Relaxed surfaces of ZrB2 (P6/mmm)

Miller indices refer to the conventional cell with roughly a = 3.2 Å, c = 3.5 Å. A slab's termination, or an adsorbate's site, needn't be the most stable one. Unless it was free, the lattice is the bulk crystal's, which may come from another functional.

A (0001) slab (6 B and 3 Zr atoms), relaxed in RPBE with the first 4 atoms held:
9
Lattice="3.1871 0 0 -1.5936 2.7601 0 0 0 23.8996" pbc="T T F"
Zr 0 0 6.335
B 1.594 0.92 8.025
B 0 1.84 8.025
Zr 0 0 9.81
B 1.594 0.92 11.592
B 0 1.84 11.592
Zr 0 0 13.412
B 1.594 0.92 15.06
B 0 1.84 15.06

A (0001) slab with OH added as an adsorbate (24 B, 1 H, 1 O and 12 Zr atoms), relaxed in RPBE with the first 20 atoms held:
38
Lattice="6.3742 0 0 -3.1871 5.5202 0 0 0 23.8996" pbc="T T F"
B 1.594 0.92 6.342
B 4.781 0.92 6.342
B 0 1.84 6.342
B 3.187 1.84 6.342
B 0 3.68 6.342
B 3.187 3.68 6.342
B -1.594 4.6 6.342
B 1.594 4.6 6.342
Zr 0 0 7.99
Zr 3.187 0 7.99
Zr -1.594 2.76 7.99
Zr 1.594 2.76 7.99
B 1.594 0.92 9.81
B 4.781 0.92 9.81
B 0 1.84 9.81
B 3.187 1.84 9.81
B 0 3.68 9.81
B 3.187 3.68 9.81
B -1.594 4.6 9.81
B 1.594 4.6 9.81
Zr 0 0 11.599
Zr 3.187 0 11.592
Zr -1.593 2.759 11.599
Zr 1.593 2.759 11.599
B 1.59 0.921 13.379
B 4.783 0.921 13.379
B -0.001 1.839 13.372
B 3.187 1.843 13.372
B -0.001 3.676 13.378
B 3.186 3.679 13.392
B -1.598 4.597 13.371
B 1.597 4.597 13.372
Zr 0 5.519 15.009
Zr -0.001 0.003 15.098
Zr -1.591 2.757 15.098
Zr 1.588 2.756 15.097
O -0.002 1.838 16.485
H 0.002 1.84 17.456

A (0001) slab with OH added as an adsorbate (24 B, 1 H, 1 O and 12 Zr atoms), relaxed in RPBE with the first 20 atoms held:
38
Lattice="6.3742 0 0 -3.1871 5.5202 0 0 0 23.8996" pbc="T T F"
B 1.594 0.92 6.342
B 4.781 0.92 6.342
B 0 1.84 6.342
B 3.187 1.84 6.342
B 0 3.68 6.342
B 3.187 3.68 6.342
B -1.594 4.6 6.342
B 1.594 4.6 6.342
Zr 0 0 7.99
Zr 3.187 0 7.99
Zr -1.594 2.76 7.99
Zr 1.594 2.76 7.99
B 1.594 0.92 9.81
B 4.781 0.92 9.81
B 0 1.84 9.81
B 3.187 1.84 9.81
B 0 3.68 9.81
B 3.187 3.68 9.81
B -1.594 4.6 9.81
B 1.594 4.6 9.81
Zr 3.187 0 11.595
Zr -1.594 2.762 11.599
Zr 1.593 2.76 11.595
Zr -3.186 5.519 11.599
B 1.594 0.92 13.374
B 4.781 0.92 13.373
B 0 1.84 13.373
B 3.187 1.84 13.374
B 0 3.681 13.374
B 3.188 3.681 13.383
B -1.595 4.6 13.383
B 1.593 4.6 13.374
Zr 3.212 0.014 15.046
Zr 1.569 2.746 15.046
Zr -0.008 0.014 15.104
Zr -1.585 2.746 15.104
O -2.39 4.14 16.599
H -2.39 4.14 17.567
